Relaxed crystal structures

CdZnSeS (R3m), relaxed in r2SCAN+rVV10:
{"group": "R3m", "cell": {"a": 4.023, "c": 20.224}, "sites": [["Cd", "3a", 0, 0, 0], ["Zn", "3a", 0, 0, 0.4904], ["Se", "3a", 0, 0, 0.6107], ["S", "3a", 0, 0, 0.1245]]}

CdZnSeS (R3m), relaxed in r2SCAN+rVV10:
{"group": "R3m", "cell": {"a": 4.057, "c": 19.948}, "sites": [["Cd", "3a", 0, 0, 0], ["Zn", "3a", 0, 0, 0.5046], ["Se", "3a", 0, 0, 0.1319], ["S", "3a", 0, 0, 0.6207]]}

HgZnSeS (R3m), relaxed in r2SCAN+rVV10:
{"group": "R3m", "cell": {"a": 4.069, "c": 20.016}, "sites": [["Hg", "3a", 0, 0, 0], ["Zn", "3a", 0, 0, 0.4971], ["Se", "3a", 0, 0, 0.8687], ["S", "3a", 0, 0, 0.3819]]}
